Relaxed structures: I-42d CdSiAs2(101) on P-4m2 InGaAs2(100) [zincblende (110)]

2 cells of CdSiAs2(101) on 3 of InGaAs2(100), with [010] along [001]; the film is strained by +0.5% and −0.2% in the plane and −0.1% along its normal. The learned potential PET-MAD placed the film on the substrate, for up to three pairs of terminations. DFT then relaxed up to 6 Å on each side of the interface, with the rest of the substrate held and the rest of the film rigid, and the same atoms of each slab alone.

The interface (76 As, 20 Cd, 18 Ga, 18 In and 20 Si atoms), relaxed in r2SCAN+rVV10:
152
Lattice="0 5.929 0 -12.3861 0 0 0 0 64" pbc="T T F"
As -8.261 1.472 6.806
As -4.133 1.472 6.806
As -0.004 1.472 6.806
Ga -10.325 2.571 7.574
Ga -6.197 2.571 7.574
Ga -2.068 2.571 7.574
In -8.256 0.029 9.04
In -4.128 0.029 9.04
In 0.001 0.029 9.04
As -10.323 4.346 9.235
As -6.194 4.346 9.235
As -2.065 4.346 9.235
As -12.384 1.565 11.211
As -8.255 1.565 11.211
As -4.127 1.565 11.211
Ga -10.32 2.944 11.277
Ga -6.191 2.944 11.277
Ga -2.063 2.944 11.277
In -8.257 0 13.312
In -4.129 0 13.312
In 0 0 13.312
As -10.322 4.327 13.312
As -6.193 4.327 13.312
As -2.064 4.327 13.312
As -8.257 1.602 15.376
As -4.129 1.602 15.376
As 0 1.602 15.376
Ga -10.322 2.965 15.376
Ga -6.193 2.965 15.376
Ga -2.064 2.965 15.376
In -8.257 0 17.441
In -4.129 0 17.441
In 0 0 17.441
As -10.322 4.327 17.441
As -6.193 4.327 17.441
As -2.064 4.327 17.441
As -8.257 1.602 19.505
As -4.129 1.602 19.505
As 0 1.602 19.505
Ga -10.322 2.965 19.505
Ga -6.193 2.965 19.505
Ga -2.064 2.965 19.505
In -8.257 0 21.57
In -4.129 0 21.57
In 0 0 21.57
As -10.322 4.327 21.57
As -6.193 4.327 21.57
As -2.064 4.327 21.57
As -8.257 1.602 23.634
As -4.129 1.602 23.634
As 0 1.602 23.634
Ga -10.322 2.965 23.634
Ga -6.193 2.965 23.634
Ga -2.064 2.965 23.634
As -6.154 4.389 25.582
As -10.389 4.348 25.65
In -8.296 5.902 25.67
In -4.062 0.037 25.762
In -0.053 0.054 25.775
As -2.058 4.299 25.803
Ga -6.168 2.929 27.517
As -8.285 1.658 27.643
Ga -10.387 3.002 27.702
As -4.083 1.594 27.932
As -0.037 1.588 27.948
Ga -2.047 2.986 27.958
As -6.187 4.293 29.457
In -8.267 5.836 29.576
As -10.407 4.422 29.658
In -4.165 5.783 29.972
In -0.006 0.112 30.164
As -2.003 4.285 30.372
As -8.123 1.513 31.545
Cd -5.876 2.749 31.511
Cd -10.124 3.134 31.889
As -12.295 1.678 32.391
Si -1.788 3.224 32.683
As -5.77 5.019 32.983
As -3.748 1.941 33.25
Si -7.777 0.241 33.398
As -9.766 4.918 33.784
Si -11.743 0.176 34.235
Si -5.418 3.255 34.447
As -1.151 4.587 34.566
As -7.258 1.857 35.01
Cd -3.103 0.312 35.417
Cd -9.421 3.159 35.696
As -11.283 1.399 36.235
As -4.882 4.466 36.358
Cd -6.903 0.201 36.929
Cd -0.71 3.165 36.929
As -2.716 1.676 37.789
As -8.909 4.64 37.789
Si -10.7 0.194 38.226
Si -4.507 3.158 38.226
As -6.4 1.911 38.88
As -0.207 4.876 38.88
Si -2.109 0.191 39.521
Si -8.302 3.156 39.521
As -10.092 1.68 39.959
As -3.899 4.644 39.959
Cd -5.907 0.194 40.826
Cd -12.1 3.159 40.826
As -1.618 1.437 41.469
As -7.811 4.401 41.469
Cd -9.703 0.201 42.117
Cd -3.51 3.165 42.117
As -5.516 1.676 42.976
As -11.709 4.64 42.976
Si -1.113 0.194 43.413
Si -7.306 3.158 43.413
As -9.199 1.911 44.067
As -3.006 4.876 44.067
Si -4.909 0.191 44.708
Si -11.101 3.156 44.708
As -0.505 1.68 45.146
As -6.698 4.644 45.146
Cd -8.707 0.194 46.014
Cd -2.514 3.159 46.014
As -4.417 1.437 46.656
As -10.61 4.401 46.656
Cd -0.116 0.201 47.304
Cd -6.309 3.165 47.304
As -8.315 1.676 48.163
As -2.122 4.64 48.163
Si -3.912 0.194 48.6
Si -10.105 3.158 48.6
As -11.999 1.911 49.254
As -5.806 4.876 49.254
Si -7.708 0.191 49.896
Si -1.515 3.156 49.896
As -3.304 1.68 50.334
As -9.497 4.644 50.334
Cd -11.506 0.194 51.201
Cd -5.313 3.159 51.201
As -7.213 1.445 51.812
As -1.008 4.379 51.857
Cd -2.925 0.174 52.452
Cd -8.983 3.26 52.563
As -11.052 1.738 53.297
As -4.951 4.658 53.318
Si -6.74 0.249 53.775
Si -0.544 3.107 53.815
As -2.463 1.881 54.422
Si -10.563 5.801 54.531
As -8.495 4.841 54.69
Si -4.375 3.186 55.105
As -6.381 1.92 55.454
As -12.086 4.415 55.609
Cd -1.992 5.668 55.903
Cd -5.193 0.071 56.697
As -3.685 4.065 57.173

The strained slab of I-42d CdSiAs2(101) alone (40 As, 20 Cd and 20 Si atoms), relaxed in r2SCAN+rVV10:
80
Lattice="0 5.929 0 -12.3861 0 0 0 0 40.32" pbc="T T F"
As -8.528 1.097 7.036
Cd -7.02 3.04 7.498
Cd -10.22 2.69 8.313
As -0.141 1.457 8.641
As -5.858 4.893 8.768
Si -7.868 0.23 9.126
As -3.739 1.884 9.543
Si -1.657 2.822 9.759
As -9.772 4.843 9.777
Si -11.668 0.148 10.422
Si -5.504 3.22 10.447
As -7.289 1.702 10.913
As -1.173 4.724 10.924
Cd -3.251 0.303 11.662
Cd -9.308 3.153 11.768
As -11.221 1.417 12.37
As -5.016 4.414 12.41
Cd -6.918 0.202 13.034
Cd -0.725 3.167 13.034
As -2.732 1.677 13.894
As -8.925 4.642 13.894
Si -10.715 0.195 14.331
Si -4.522 3.16 14.331
As -6.415 1.913 14.985
As -0.222 4.877 14.985
Si -2.124 0.193 15.626
Si -8.317 3.158 15.626
As -10.107 1.681 16.064
As -3.914 4.646 16.064
Cd -5.922 0.196 16.931
Cd -12.116 3.16 16.931
As -1.633 1.438 17.574
As -7.826 4.403 17.574
Cd -9.718 0.202 18.222
Cd -3.525 3.167 18.222
As -5.531 1.677 19.081
As -11.724 4.642 19.081
Si -1.128 0.195 19.518
Si -7.321 3.16 19.518
As -9.214 1.913 20.172
As -3.021 4.877 20.172
Si -4.924 0.193 20.813
Si -11.117 3.158 20.813
As -0.52 1.681 21.251
As -6.713 4.646 21.251
Cd -8.722 0.196 22.119
Cd -2.529 3.16 22.119
As -4.433 1.438 22.761
As -10.626 4.403 22.761
Cd -0.131 0.202 23.409
Cd -6.324 3.167 23.409
As -8.33 1.677 24.269
As -2.137 4.642 24.269
Si -3.928 0.195 24.705
Si -10.121 3.16 24.705
As -12.014 1.913 25.359
As -5.821 4.877 25.359
Si -7.723 0.193 26.001
Si -1.53 3.158 26.001
As -3.32 1.681 26.439
As -9.513 4.646 26.439
Cd -11.521 0.196 27.306
Cd -5.328 3.16 27.306
As -7.228 1.446 27.917
As -1.023 4.381 27.962
Cd -2.941 0.175 28.557
Cd -8.999 3.261 28.668
As -11.067 1.739 29.403
As -4.966 4.66 29.423
Si -6.755 0.251 29.88
Si -0.559 3.109 29.92
As -2.479 1.883 30.527
Si -10.578 5.802 30.636
As -8.51 4.842 30.795
Si -4.39 3.187 31.211
As -6.396 1.922 31.559
As -12.101 4.416 31.714
Cd -2.007 5.669 32.008
Cd -5.208 0.072 32.802
As -3.7 4.067 33.278

The interface (76 As, 20 Cd, 18 Ga, 18 In and 20 Si atoms), relaxed in r2SCAN+rVV10:
152
Lattice="0 5.929 0 -12.3861 0 0 0 0 64" pbc="T T F"
As -10.328 4.101 6.587
As -6.199 4.101 6.587
As -2.07 4.101 6.587
In -8.263 5.509 7.226
In -4.135 5.509 7.226
In -0.006 5.509 7.226
As -8.257 1.605 8.834
As -4.128 1.605 8.834
As 0 1.605 8.834
Ga -10.32 2.978 8.787
Ga -6.192 2.978 8.787
Ga -2.063 2.978 8.787
As -10.321 4.307 10.903
As -6.193 4.307 10.903
As -2.064 4.307 10.903
In -8.256 5.923 10.926
In -4.128 5.923 10.926
In 0.001 5.923 10.926
As -8.257 1.602 12.975
As -4.129 1.602 12.975
As 0 1.602 12.975
Ga -10.322 2.965 12.975
Ga -6.193 2.965 12.975
Ga -2.064 2.965 12.975
In -8.257 0 15.04
In -4.129 0 15.04
In 0 0 15.04
As -10.322 4.327 15.04
As -6.193 4.327 15.04
As -2.064 4.327 15.04
As -8.257 1.602 17.104
As -4.129 1.602 17.104
As 0 1.602 17.104
Ga -10.322 2.965 17.104
Ga -6.193 2.965 17.104
Ga -2.064 2.965 17.104
In -8.257 0 19.168
In -4.129 0 19.168
In 0 0 19.168
As -10.322 4.327 19.168
As -6.193 4.327 19.168
As -2.064 4.327 19.168
As -8.257 1.602 21.233
As -4.129 1.602 21.233
As 0 1.602 21.233
Ga -10.322 2.965 21.233
Ga -6.193 2.965 21.233
Ga -2.064 2.965 21.233
In -8.257 0 23.297
In -4.129 0 23.297
In 0 0 23.297
As -10.322 4.327 23.297
As -6.193 4.327 23.297
As -2.064 4.327 23.297
As -8.259 1.613 25.334
Ga -6.162 2.942 25.324
Ga -10.354 2.951 25.346
As -4.113 1.564 25.414
As -0.026 1.577 25.401
Ga -2.076 2.968 25.354
As -6.156 4.385 27.341
As -10.374 4.32 27.392
As -2.072 4.348 27.432
In -8.304 5.889 27.363
In -0.002 0.042 27.55
In -4.108 0.074 27.609
Ga -6.09 2.643 29.013
Ga -2.132 2.64 29.18
As -8.24 1.608 29.355
Ga -10.343 2.943 29.435
As -0.021 1.536 29.716
As -4.153 1.474 29.903
Cd -8.436 0.142 31.479
As -10.256 4.314 31.457
Cd -12.312 0.07 32.005
As -1.981 4.443 32.668
As -7.649 1.952 33.112
Si -9.7 3.113 33.402
As -5.611 4.836 33.663
Si -3.53 5.814 33.765
As -11.652 1.837 33.904
Si -1.135 3.138 34.496
Si -7.362 0.217 34.657
As -3.005 1.739 35.007
As -9.195 4.688 35.095
Cd -5.079 3.239 35.781
Cd -11.234 0.187 35.905
As -0.724 4.364 36.49
As -6.858 1.439 36.58
Cd -2.596 0.187 37.173
Cd -8.789 3.152 37.173
As -10.795 1.662 38.032
As -4.602 4.627 38.032
Si -6.392 0.18 38.469
Si -0.199 3.145 38.469
As -2.092 1.898 39.123
As -8.285 4.862 39.123
Si -10.188 0.178 39.764
Si -3.995 3.142 39.764
As -5.784 1.666 40.202
As -11.977 4.631 40.202
Cd -1.6 0.181 41.07
Cd -7.793 3.145 41.07
As -9.697 1.423 41.712
As -3.504 4.388 41.712
Cd -5.395 0.187 42.36
Cd -11.588 3.152 42.36
As -1.208 1.662 43.219
As -7.401 4.627 43.219
Si -9.192 0.18 43.656
Si -2.998 3.145 43.656
As -4.892 1.898 44.31
As -11.085 4.862 44.31
Si -0.601 0.178 44.952
Si -6.794 3.142 44.952
As -8.584 1.666 45.39
As -2.39 4.631 45.39
Cd -4.399 0.181 46.257
Cd -10.592 3.145 46.257
As -0.11 1.423 46.9
As -6.303 4.388 46.9
Cd -8.194 0.187 47.547
Cd -2.001 3.152 47.547
As -4.008 1.662 48.407
As -10.201 4.627 48.407
Si -11.991 0.18 48.844
Si -5.798 3.145 48.844
As -7.691 1.898 49.498
As -1.498 4.862 49.498
Si -3.4 0.178 50.139
Si -9.593 3.142 50.139
As -11.383 1.666 50.577
As -5.19 4.631 50.577
Cd -7.199 0.181 51.444
Cd -1.005 3.145 51.444
As -2.893 1.401 52.1
As -9.098 4.396 52.055
Cd -4.811 3.125 52.696
Cd -10.869 0.282 52.807
As -0.551 4.689 53.541
As -6.836 1.68 53.561
Si -8.625 3.2 54.018
Si -2.429 0.129 54.058
As -4.349 4.832 54.665
Si -0.062 2.823 54.775
As -10.38 1.863 54.933
Si -6.26 0.208 55.349
As -8.267 4.871 55.697
As -1.586 1.437 55.852
Cd -3.878 2.689 56.146
Cd -7.079 3.022 56.94
As -5.571 1.087 57.416
